Relaxed structures from a DFT study of an N dangling bond (backed by three Ga) near the interface of SiO2 on GaN(1-100)

They can include metastable forms and reference structures, such as a clean host or a free molecule. Learned potentials proposed many of the starting structures, and made any amorphous part.

A periodic cell (Ga160H7N160O140Si70, charge -1), relaxed in HSE06:
537
Lattice="12.7344 10.3688 0 -12.7344 10.3688 0 -0.7418 0.9081 25.2844" pbc="T T T"
N -1.839 4.704 0.422
N -1.84 15.073 0.426
Ga -1.829 2.73 0.601
N 4.574 4.839 0.635
Ga 1.392 8.047 0.61
N -11.271 10.039 0.608
N 1.463 10.038 0.607
Ga -1.829 13.098 0.602
N 4.576 15.208 0.634
Ga 1.394 18.417 0.609
Ga 1.404 2.797 0.695
N -5.019 4.611 0.702
N 1.395 4.75 0.676
Ga -1.802 7.937 0.661
Ga -4.995 8.02 0.704
Ga 7.738 8.019 0.704
N -1.883 9.891 0.654
N 10.852 9.892 0.653
Ga 1.405 13.165 0.694
N -5.021 14.982 0.706
N 1.397 15.118 0.676
Ga -1.801 18.306 0.661
Ga -8.182 8.058 0.81
Ga 4.55 8.057 0.809
N -8.112 10.014 0.834
N 4.621 10.013 0.833
Ga -8.141 13.25 0.811
Ga 4.594 13.25 0.808
N -5.037 9.989 0.911
N 7.697 9.989 0.91
Ga -5.003 13.068 0.947
Ga 7.732 13.067 0.946
Ga -0.214 0.24 1.504
Ga -3.395 5.365 1.549
Ga -0.251 5.426 1.478
Ga -0.215 10.609 1.505
Ga -0.25 15.794 1.479
N -0.223 2.19 1.578
Ga 2.968 5.482 1.6
N -3.391 7.313 1.632
N -0.184 7.379 1.593
N -0.222 12.559 1.578
Ga -3.396 15.733 1.553
Ga 2.969 15.851 1.599
N -3.392 17.683 1.631
N -0.183 17.748 1.591
Ga -6.562 5.427 1.657
Ga 6.17 5.427 1.659
N -6.574 7.371 1.69
N 2.919 7.424 1.676
N 6.158 7.371 1.69
Ga -3.387 10.583 1.73
Ga 9.347 10.582 1.728
Ga -9.747 10.653 1.698
Ga 2.986 10.652 1.697
N -3.33 12.528 1.728
N 9.404 12.527 1.727
N -9.753 12.604 1.687
N 2.984 12.603 1.686
N 2.921 17.793 1.675
Ga -6.587 10.639 1.844
Ga 6.146 10.638 1.841
N -6.621 12.578 1.837
N 6.114 12.577 1.835
Ga -0.225 2.824 3.42
N -3.386 4.776 3.419
N -0.23 4.788 3.352
N 2.97 4.812 3.436
Ga -0.203 8.009 3.43
N -0.207 9.973 3.378
Ga -0.224 13.193 3.421
N -3.386 15.145 3.421
N -0.229 15.157 3.352
N 2.973 15.181 3.435
Ga -0.202 18.376 3.429
N -0.206 20.342 3.377
Ga -3.363 2.823 3.524
Ga 2.966 2.856 3.507
Ga -9.792 8.026 3.506
Ga -6.575 8.001 3.53
Ga -3.383 7.973 3.472
Ga 2.941 8.026 3.506
Ga 6.158 7.999 3.529
Ga 9.351 7.97 3.471
N -3.383 9.931 3.528
N 9.352 9.93 3.527
N -9.768 9.983 3.502
N 2.965 9.983 3.501
Ga -3.363 13.191 3.526
Ga 2.968 13.224 3.506
N -6.582 15.172 3.496
N 6.155 15.171 3.495
N 6.148 9.95 3.612
N -6.585 9.95 3.613
Ga -6.585 13.222 3.613
Ga 6.15 13.222 3.61
Ga 1.351 5.43 4.344
Ga 1.353 15.798 4.343
N -1.773 2.18 4.41
N 1.356 2.206 4.379
Ga -4.965 5.423 4.394
Ga -1.789 5.421 4.351
Ga 4.546 5.443 4.405
N -8.194 7.388 4.425
N -4.971 7.367 4.423
N -1.777 7.37 4.391
N 1.355 7.381 4.414
N 4.539 7.389 4.424
N 7.763 7.366 4.421
Ga -11.381 10.618 4.375
Ga -1.772 10.593 4.389
Ga 1.352 10.619 4.377
Ga 10.963 10.591 4.384
N -4.96 12.557 4.447
N -1.772 12.551 4.41
N 1.36 12.575 4.376
N 7.776 12.556 4.446
Ga -4.966 15.79 4.397
Ga -1.789 15.787 4.352
Ga 4.549 15.812 4.404
N -1.776 17.738 4.388
N 1.357 17.75 4.412
Ga -8.194 10.617 4.463
Ga -4.964 10.598 4.461
Ga 4.539 10.616 4.461
Ga 7.77 10.596 4.456
N -8.2 12.572 4.454
N 4.539 12.572 4.456
Ga -1.794 2.828 6.238
Ga 1.361 2.835 6.22
N -4.971 4.784 6.231
N -1.798 4.785 6.198
N 1.361 4.791 6.191
N 4.556 4.796 6.237
Ga -1.78 8.01 6.239
N -11.366 9.973 6.212
N -1.784 9.963 6.225
N 1.366 9.974 6.213
N 10.951 9.96 6.222
Ga -1.793 13.196 6.243
Ga 1.365 13.204 6.218
N -4.973 15.153 6.232
N -1.796 15.154 6.199
N 1.367 15.161 6.189
N 4.561 15.164 6.237
Ga -1.779 18.373 6.236
Ga -8.187 8.018 6.271
Ga -4.975 8.011 6.264
Ga 1.368 8.018 6.254
Ga 4.544 8.016 6.27
Ga 7.759 8.006 6.262
N -8.188 9.967 6.274
N -4.974 9.962 6.279
N 4.544 9.967 6.273
N 7.759 9.959 6.275
Ga -8.185 13.21 6.273
Ga -4.967 13.197 6.277
Ga 4.554 13.21 6.275
Ga 7.768 13.199 6.272
Ga 1.371 18.385 6.252
Ga -0.218 5.426 7.149
Ga 2.949 5.431 7.14
N -9.788 12.564 7.143
N -0.207 12.56 7.145
N 2.953 12.564 7.142
Ga -0.215 15.792 7.149
Ga 2.952 15.8 7.139
N -0.217 2.189 7.151
Ga -3.377 5.421 7.156
N -6.585 7.376 7.166
N -3.369 7.372 7.157
N -0.201 7.377 7.203
N 2.95 7.384 7.199
N 6.147 7.377 7.163
Ga -9.786 10.608 7.164
Ga -6.582 10.608 7.169
Ga -3.371 10.607 7.17
Ga -0.209 10.606 7.165
Ga 2.945 10.608 7.164
Ga 6.15 10.603 7.162
Ga 9.364 10.6 7.158
N -6.58 12.565 7.151
N -3.377 12.562 7.178
N 6.164 12.562 7.159
N 9.357 12.557 7.178
Ga -6.571 15.793 7.154
Ga -3.377 15.782 7.162
Ga 6.167 15.796 7.152
N -3.369 17.738 7.153
N -0.198 17.746 7.199
N 2.953 17.753 7.199
Ga -0.206 20.97 7.158
Ga -0.226 2.831 8.979
N -3.381 4.778 8.993
N -0.224 4.788 8.987
N 2.95 4.792 8.968
Ga -6.587 8.018 9.009
Ga -3.364 8.021 8.993
Ga 6.143 8.007 9.007
N -9.778 9.967 8.988
N -6.588 9.964 8.984
N -3.381 9.971 8.994
N -0.209 9.963 8.992
N 2.953 9.967 8.988
N 6.144 9.96 8.979
N 9.354 9.964 8.985
Ga -9.776 13.202 8.97
Ga -6.572 13.206 8.988
Ga -3.391 13.189 9.039
Ga -0.222 13.201 8.979
Ga 2.961 13.202 8.969
Ga 6.167 13.205 8.99
Ga 9.343 13.197 9.018
N -3.381 15.148 8.996
N -6.57 15.163 8.987
N -0.215 15.162 8.984
N 2.958 15.161 8.967
N 6.173 15.157 8.987
Ga -3.364 18.373 8.989
N -0.205 20.328 8.986
Ga -0.186 8.019 9.061
Ga 2.953 8.022 9.059
Ga -0.181 18.377 9.057
Ga 2.957 18.391 9.059
N -1.802 2.191 9.933
N 1.364 2.173 9.854
Ga -4.964 5.405 9.934
Ga -1.807 5.411 9.95
Ga 4.557 5.434 9.876
Ga 1.367 5.452 9.905
N -4.969 7.354 9.858
N -1.783 7.361 9.948
N 7.763 7.351 9.855
Ga -11.355 10.575 9.932
Ga -8.18 10.592 9.908
Ga -4.993 10.636 9.894
Ga -1.794 10.622 9.931
Ga 1.374 10.579 9.937
Ga 4.549 10.588 9.903
Ga 7.737 10.613 9.869
Ga 10.946 10.598 9.906
N 1.376 12.544 9.855
N 4.569 12.549 9.858
N -8.176 12.552 9.861
N -5.016 12.584 9.92
N -1.778 12.573 9.915
N 7.742 12.571 9.943
Ga -4.966 15.759 9.943
Ga 1.371 15.818 9.907
Ga 4.561 15.806 9.871
N -1.78 17.729 9.945
N -8.183 7.386 9.975
N 4.547 7.386 9.976
Ga -1.803 15.765 9.956
N 1.397 7.396 10.075
N 1.402 17.764 10.075
Ga 1.374 2.866 11.631
Ga -4.957 8.045 11.644
Ga 7.775 8.016 11.645
Ga 1.365 13.231 11.636
N 1.358 4.828 11.71
N 4.558 4.797 11.675
N -1.787 9.945 11.733
N 10.949 9.942 11.719
N -8.204 9.954 11.724
N -5.016 9.969 11.678
N 4.532 9.953 11.719
N 7.72 9.967 11.663
Ga -8.169 13.205 11.667
Ga 4.555 13.209 11.658
N 1.365 15.198 11.714
N 4.566 15.165 11.669
Ga -1.796 2.84 11.77
N -4.945 4.765 11.789
N -1.83 4.785 11.797
Ga -8.154 8.024 11.842
Ga -1.785 8.016 11.772
Ga 4.576 8.017 11.843
N -11.349 9.926 11.752
N 1.386 9.929 11.757
Ga -4.959 13.176 11.844
Ga -1.856 13.188 11.813
Ga 7.716 13.194 11.805
N -4.953 15.144 11.794
N -1.82 15.164 11.798
Ga -1.781 18.357 11.772
Ga 1.404 8.013 12.014
Ga 1.41 18.375 12.013
N -9.79 12.593 12.508
N 2.954 12.594 12.508
N -0.168 2.139 12.605
Ga 2.984 5.404 12.649
N -6.484 7.321 12.6
N 6.247 7.325 12.607
N -3.415 7.403 12.638
Ga 9.324 10.568 12.582
Ga -3.412 10.68 12.629
N -3.399 12.526 12.59
N -0.159 12.51 12.609
N 9.338 12.503 12.629
Ga 6.15 15.739 12.642
Ga 2.985 15.772 12.644
N -3.413 17.779 12.644
Ga -0.216 5.364 12.741
Ga -6.59 10.543 12.663
Ga -0.214 10.546 12.691
Ga 6.134 10.536 12.654
Ga -9.771 10.612 12.709
Ga 2.958 10.613 12.709
N -6.651 12.501 12.723
N 6.096 12.5 12.713
Ga -6.583 15.727 12.65
Ga -0.22 15.723 12.747
Ga -0.201 20.907 12.682
Ga -3.393 5.436 12.806
Ga -3.389 15.766 12.813
N -0.243 7.312 12.9
N -0.241 17.688 12.905
N 3.101 7.364 13.101
N 3.104 17.731 13.097
H 9.365 12.774 13.611
O 2.858 4.442 14.147
Si -9.851 13.226 14.149
O 2.916 14.811 14.146
Si 0.032 2.756 14.232
O -0.196 4.334 14.24
Si -6.36 7.953 14.244
Si 6.372 7.962 14.247
Si -3.519 8.175 14.236
O -6.655 9.518 14.178
O 6.087 9.531 14.177
O -3.582 9.755 14.174
O 9.149 9.765 14.175
H -9.861 10.274 14.19
H 2.898 10.278 14.191
Si 0.049 13.119 14.235
Si 2.907 13.227 14.15
O -0.165 14.701 14.249
O -6.768 14.763 14.18
O 6.002 14.765 14.169
Si -3.518 18.538 14.244
O -0.211 9.598 14.26
Si -6.988 13.19 14.325
Si 5.765 13.198 14.316
O -0.213 19.983 14.26
Si -0.588 8.068 14.502
Si -0.583 18.449 14.505
O -3.282 5.023 14.587
O -3.236 15.534 14.613
O 1.498 2.292 14.77
O -8.482 12.716 14.808
O 1.527 12.672 14.775
O 4.284 12.711 14.806
O -7.523 7.064 14.935
O 5.21 7.08 14.943
Si 3.635 7.482 14.876
O -4.905 7.584 14.875
O 7.825 7.607 14.887
O -2.131 7.742 14.921
Si 3.638 17.84 14.872
O -2.125 18.153 14.939
O -1.089 1.934 15.053
O -1.03 12.273 15.076
O 6.678 12.527 15.433
O -6.127 12.505 15.473
O -9.044 8.903 15.675
O 3.687 8.913 15.682
O 2.849 6.452 15.837
O 0.153 7.38 15.755
O 2.848 16.813 15.833
O 0.161 17.759 15.754
Si -3.367 15.098 16.143
Si -3.38 4.72 16.16
O -4.828 14.501 16.44
O -4.837 4.146 16.526
Si -1.368 2.31 16.593
O -2.351 3.556 16.604
Si -1.357 12.686 16.588
O -2.336 13.933 16.571
Si -5.461 13.087 16.81
Si 7.262 13.083 16.825
O -4.488 11.868 17.149
O 8.238 11.866 17.164
O 0.032 2.728 17.267
O -3.128 5.885 17.251
Si -8.839 9.153 17.277
Si 3.895 9.162 17.284
O 0.027 13.125 17.288
O -3.157 16.224 17.29
Si 0.094 7.589 17.369
O -1.951 11.433 17.416
O 10.773 11.419 17.404
Si 0.089 17.949 17.37
Si 2.782 6.42 17.465
Si 2.78 16.78 17.46
O 0.405 9.161 17.579
O -9.947 10.279 17.639
O 0.388 19.522 17.595
O 2.797 10.295 17.652
O 1.242 6.589 17.925
O 1.242 16.954 17.923
O -9.106 7.699 17.956
O 3.625 7.71 17.962
O -7.457 9.626 18.001
O 5.281 9.627 18.008
O 3.414 5.104 18.148
O 6.279 13.333 18.065
O -6.384 13.386 18.091
O 3.405 15.459 18.143
O -1.252 7.295 18.188
Si -3.367 11.473 18.192
Si 9.366 11.465 18.199
O -1.258 17.64 18.181
Si -11.295 9.979 18.48
Si 1.44 9.992 18.48
Si -2.619 6.556 18.621
Si -2.623 16.909 18.636
Si 0.443 2.502 18.808
O -3.69 10.05 18.806
O 9.042 10.043 18.809
Si 0.43 12.88 18.824
O 1.666 3.448 19.118
O -3.792 7.536 19.135
O -11.918 11.33 19.058
O 0.811 11.338 19.059
O 1.648 13.827 19.154
O -3.785 17.901 19.155
Si 3.115 4.036 19.335
O -3.314 12.623 19.333
O 9.432 12.619 19.333
Si 3.099 14.412 19.347
O -8.554 13.208 19.375
O 4.155 13.206 19.412
Si 5.737 12.944 19.524
Si -6.971 12.958 19.517
Si -7.102 9.872 19.588
Si 5.628 9.86 19.601
O 1.842 9.016 19.679
O 1.851 19.377 19.679
O -0.764 2.94 19.766
Si -4.176 8.926 19.835
Si 8.561 8.923 19.845
O -6.68 11.41 19.812
O 6.033 11.402 19.839
O -0.775 13.307 19.79
O -2.302 5.626 19.935
O -5.791 9.009 20.037
O 6.946 9.006 20.047
O -2.298 15.991 19.955
Si -2.122 2.407 20.43
Si -2.139 12.773 20.436
O -8.417 9.605 20.52
O 4.315 9.571 20.527
O 6.405 13.797 20.736
O 3.13 4.694 20.801
Si -9.804 8.807 20.841
Si 2.918 8.788 20.838
O -6.34 13.794 20.761
O 3.121 15.095 20.8
O 3.318 7.248 20.926
O 3.354 17.645 20.943
O -1.851 11.292 20.975
O 10.902 11.298 20.974
O -4.562 5.335 21.164
O 5.481 5.828 21.233
O -3.314 9.111 21.212
O 9.425 9.123 21.218
O -4.569 15.709 21.171
O 5.488 16.193 21.229
Si -2.961 5.096 21.325
Si -2.969 15.458 21.336
O -2.624 3.517 21.481
Si 3.883 5.896 21.53
O -2.647 13.877 21.492
Si 6.7 15.161 21.545
Si 3.893 16.279 21.534
Si -6.04 15.165 21.554
O -0.679 8.999 21.784
Si -2.026 9.92 21.8
O -0.673 19.372 21.783
Si -2.018 20.295 21.8
O -10.67 9.183 22.142
O 2.059 9.165 22.143
O -2.383 5.773 22.714
O -2.388 16.133 22.725
Si 0.582 9.301 22.794
Si 0.588 19.677 22.793
O 3.489 5.797 23.109
O -12.42 10.89 23.125
O 0.314 10.885 23.124
O 3.494 16.168 23.11
O -6.029 15.057 23.177
O 6.709 15.051 23.169
O -2.214 10.422 23.318
O 10.525 10.429 23.317
O -4.524 11.047 23.837
O 8.212 11.046 23.837
O -7.307 11.077 23.899
O 5.428 11.076 23.898
O -10.105 11.269 23.859
O 2.629 11.266 23.856
O -4.46 6.605 23.955
O -4.462 16.981 23.962
Si -2.855 6.466 24.111
O -7.099 6.818 24.137
O 5.631 6.822 24.141
Si -2.857 16.835 24.117
O 0.554 8.442 24.156
O 0.562 18.815 24.153
Si -5.83 5.854 24.257
Si -2.991 11.404 24.297
Si 9.744 11.405 24.297
Si -11.638 11.666 24.273
Si 1.096 11.663 24.271
Si -5.833 16.229 24.263
O -2.646 2.599 24.375
O 0.788 2.858 24.376
Si 4.041 6.622 24.373
O -2.294 7.923 24.383
O -2.644 12.965 24.376
O 0.79 13.224 24.375
Si 4.045 16.992 24.374
O -2.291 18.291 24.383
O -9.248 8.101 24.528
O 3.479 8.099 24.528
H -5.693 8.734 24.474
H 7.038 8.736 24.473
Si -8.703 11.675 24.512
Si 4.031 11.673 24.511
Si -5.874 11.542 24.555
Si 6.86 11.54 24.554
O -8.658 13.267 24.554
O 4.077 13.265 24.552
O -5.784 13.113 24.669
O 6.95 13.111 24.668
H 0.685 5.993 24.996
H 0.686 16.361 24.995
